Relaxed structures from a DFT study of Al (Fm-3m); in uniaxial strain normal to (100)

They can include metastable forms, forms that only their symmetry keeps from distorting, and reference structures, such as a clean host or a free molecule. Many lattices were held, and may come from another functional.

The crystal (Al), relaxed in r2SCAN with its uniaxial tensile strain held at 1.2% and no other strain:
{"group": "I4/mmm", "cell": {"a": 2.82, "c": 4.036}, "sites": [["Al", "2a", 0, 0, 0]]}

The crystal (Al), relaxed in r2SCAN with its uniaxial tensile strain held at 3% and no other strain:
{"group": "I4/mmm", "cell": {"a": 2.82, "c": 4.108}, "sites": [["Al", "2a", 0, 0, 0]]}

The crystal (Al), relaxed in r2SCAN with its uniaxial tensile strain held at 6% and no other strain:
{"group": "I4/mmm", "cell": {"a": 2.82, "c": 4.227}, "sites": [["Al", "2a", 0, 0, 0]]}

The crystal (Al), relaxed in r2SCAN with its uniaxial tensile strain held at 9% and no other strain:
{"group": "I4/mmm", "cell": {"a": 2.82, "c": 4.347}, "sites": [["Al", "2a", 0, 0, 0]]}

The crystal (Al), relaxed in r2SCAN with its uniaxial tensile strain held at 12% and no other strain:
{"group": "I4/mmm", "cell": {"a": 2.82, "c": 4.467}, "sites": [["Al", "2a", 0, 0, 0]]}

The crystal (Al), relaxed in r2SCAN with its uniaxial tensile strain held at 15% and no other strain:
{"group": "I4/mmm", "cell": {"a": 2.82, "c": 4.586}, "sites": [["Al", "2a", 0, 0, 0]]}

The crystal (Al), relaxed in r2SCAN with its uniaxial tensile strain held at 18% and no other strain:
{"group": "I4/mmm", "cell": {"a": 2.82, "c": 4.706}, "sites": [["Al", "2a", 0, 0, 0]]}

The crystal (Al), relaxed in r2SCAN with its uniaxial tensile strain held at 21% and no other strain:
{"group": "I4/mmm", "cell": {"a": 2.82, "c": 4.826}, "sites": [["Al", "2a", 0, 0, 0]]}

The crystal (Al), relaxed in r2SCAN with its uniaxial tensile strain held at 24% and no other strain:
{"group": "I4/mmm", "cell": {"a": 2.82, "c": 4.945}, "sites": [["Al", "2a", 0, 0, 0]]}

The crystal (Al), relaxed in r2SCAN with its uniaxial tensile strain held at 27% and no other strain:
{"group": "I4/mmm", "cell": {"a": 2.82, "c": 5.065}, "sites": [["Al", "2a", 0, 0, 0]]}

The crystal (Al), relaxed in r2SCAN with its uniaxial tensile strain held at 30% and no other strain:
{"group": "I4/mmm", "cell": {"a": 2.82, "c": 5.185}, "sites": [["Al", "2a", 0, 0, 0]]}

The crystal (Al), relaxed in r2SCAN with its uniaxial tensile strain held at 33% and no other strain:
{"group": "I4/mmm", "cell": {"a": 2.82, "c": 5.304}, "sites": [["Al", "2a", 0, 0, 0]]}

The crystal (Al), relaxed in r2SCAN with its uniaxial tensile strain held at 36% and no other strain:
{"group": "I4/mmm", "cell": {"a": 2.82, "c": 5.424}, "sites": [["Al", "2a", 0, 0, 0]]}

The crystal (Al), relaxed in PBEsol with its uniaxial tensile strain held at 1.2% and no other strain:
{"group": "I4/mmm", "cell": {"a": 2.84, "c": 4.064}, "sites": [["Al", "2a", 0, 0, 0]]}

The crystal (Al), relaxed in PBEsol with its uniaxial tensile strain held at 3% and no other strain:
{"group": "I4/mmm", "cell": {"a": 2.84, "c": 4.136}, "sites": [["Al", "2a", 0, 0, 0]]}

The crystal (Al), relaxed in PBEsol with its uniaxial tensile strain held at 6% and no other strain:
{"group": "I4/mmm", "cell": {"a": 2.84, "c": 4.257}, "sites": [["Al", "2a", 0, 0, 0]]}

The crystal (Al), relaxed in PBEsol with its uniaxial tensile strain held at 9% and no other strain:
{"group": "I4/mmm", "cell": {"a": 2.84, "c": 4.377}, "sites": [["Al", "2a", 0, 0, 0]]}

The crystal (Al), relaxed in PBEsol with its uniaxial tensile strain held at 12% and no other strain:
{"group": "I4/mmm", "cell": {"a": 2.84, "c": 4.498}, "sites": [["Al", "2a", 0, 0, 0]]}

The crystal (Al), relaxed in PBEsol with its uniaxial tensile strain held at 15% and no other strain:
{"group": "I4/mmm", "cell": {"a": 2.84, "c": 4.618}, "sites": [["Al", "2a", 0, 0, 0]]}

The crystal (Al), relaxed in PBEsol with its uniaxial tensile strain held at 18% and no other strain:
{"group": "I4/mmm", "cell": {"a": 2.84, "c": 4.739}, "sites": [["Al", "2a", 0, 0, 0]]}

The crystal (Al), relaxed in PBEsol with its uniaxial tensile strain held at 21% and no other strain:
{"group": "I4/mmm", "cell": {"a": 2.84, "c": 4.859}, "sites": [["Al", "2a", 0, 0, 0]]}

The crystal (Al), relaxed in PBEsol with its uniaxial tensile strain held at 24% and no other strain:
{"group": "I4/mmm", "cell": {"a": 2.84, "c": 4.98}, "sites": [["Al", "2a", 0, 0, 0]]}

The crystal (Al), relaxed in PBEsol with its uniaxial tensile strain held at 27% and no other strain:
{"group": "I4/mmm", "cell": {"a": 2.84, "c": 5.1}, "sites": [["Al", "2a", 0, 0, 0]]}

The crystal (Al), relaxed in PBEsol with its uniaxial tensile strain held at 30% and no other strain:
{"group": "I4/mmm", "cell": {"a": 2.84, "c": 5.221}, "sites": [["Al", "2a", 0, 0, 0]]}

The crystal (Al), relaxed in PBEsol with its uniaxial tensile strain held at 33% and no other strain:
{"group": "I4/mmm", "cell": {"a": 2.84, "c": 5.341}, "sites": [["Al", "2a", 0, 0, 0]]}

The crystal (Al), relaxed in PBEsol with its uniaxial tensile strain held at 36% and no other strain:
{"group": "I4/mmm", "cell": {"a": 2.84, "c": 5.462}, "sites": [["Al", "2a", 0, 0, 0]]}

The crystal (Al), relaxed in PBEsol with its uniaxial tensile strain held at 39% and no other strain:
{"group": "I4/mmm", "cell": {"a": 2.84, "c": 5.582}, "sites": [["Al", "2a", 0, 0, 0]]}

The crystal (Al), relaxed in PBEsol with its uniaxial tensile strain held at 42% and no other strain:
{"group": "I4/mmm", "cell": {"a": 2.84, "c": 5.702}, "sites": [["Al", "2a", 0, 0, 0]]}

The crystal (Al), relaxed in RPBE with its uniaxial tensile strain held at 1.2% and no other strain:
{"group": "I4/mmm", "cell": {"a": 2.872, "c": 4.111}, "sites": [["Al", "2a", 0, 0, 0]]}

The crystal (Al), relaxed in RPBE with its uniaxial tensile strain held at 3% and no other strain:
{"group": "I4/mmm", "cell": {"a": 2.872, "c": 4.184}, "sites": [["Al", "2a", 0, 0, 0]]}

The crystal (Al), relaxed in RPBE with its uniaxial tensile strain held at 6% and no other strain:
{"group": "I4/mmm", "cell": {"a": 2.872, "c": 4.306}, "sites": [["Al", "2a", 0, 0, 0]]}

The crystal (Al), relaxed in RPBE with its uniaxial tensile strain held at 9% and no other strain:
{"group": "I4/mmm", "cell": {"a": 2.872, "c": 4.428}, "sites": [["Al", "2a", 0, 0, 0]]}

The crystal (Al), relaxed in RPBE with its uniaxial tensile strain held at 12% and no other strain:
{"group": "I4/mmm", "cell": {"a": 2.872, "c": 4.55}, "sites": [["Al", "2a", 0, 0, 0]]}

The crystal (Al), relaxed in RPBE with its uniaxial tensile strain held at 15% and no other strain:
{"group": "I4/mmm", "cell": {"a": 2.872, "c": 4.671}, "sites": [["Al", "2a", 0, 0, 0]]}

The crystal (Al), relaxed in RPBE with its uniaxial tensile strain held at 18% and no other strain:
{"group": "I4/mmm", "cell": {"a": 2.872, "c": 4.793}, "sites": [["Al", "2a", 0, 0, 0]]}

The crystal (Al), relaxed in RPBE with its uniaxial tensile strain held at 21% and no other strain:
{"group": "I4/mmm", "cell": {"a": 2.872, "c": 4.915}, "sites": [["Al", "2a", 0, 0, 0]]}

The crystal (Al), relaxed in RPBE with its uniaxial tensile strain held at 24% and no other strain:
{"group": "I4/mmm", "cell": {"a": 2.872, "c": 5.037}, "sites": [["Al", "2a", 0, 0, 0]]}

The crystal (Al), relaxed in RPBE with its uniaxial tensile strain held at 27% and no other strain:
{"group": "I4/mmm", "cell": {"a": 2.872, "c": 5.159}, "sites": [["Al", "2a", 0, 0, 0]]}

The crystal (Al), relaxed in RPBE with its uniaxial tensile strain held at 30% and no other strain:
{"group": "I4/mmm", "cell": {"a": 2.872, "c": 5.281}, "sites": [["Al", "2a", 0, 0, 0]]}

The crystal (Al), relaxed in RPBE with its uniaxial tensile strain held at 33% and no other strain:
{"group": "I4/mmm", "cell": {"a": 2.872, "c": 5.403}, "sites": [["Al", "2a", 0, 0, 0]]}

The crystal (Al), relaxed in RPBE with its uniaxial tensile strain held at 36% and no other strain:
{"group": "I4/mmm", "cell": {"a": 2.872, "c": 5.524}, "sites": [["Al", "2a", 0, 0, 0]]}

The crystal (Al), relaxed in RPBE with its uniaxial tensile strain held at 39% and no other strain:
{"group": "I4/mmm", "cell": {"a": 2.872, "c": 5.646}, "sites": [["Al", "2a", 0, 0, 0]]}

The crystal (Al), relaxed in RPBE with its uniaxial tensile strain held at 42% and no other strain:
{"group": "I4/mmm", "cell": {"a": 2.872, "c": 5.768}, "sites": [["Al", "2a", 0, 0, 0]]}
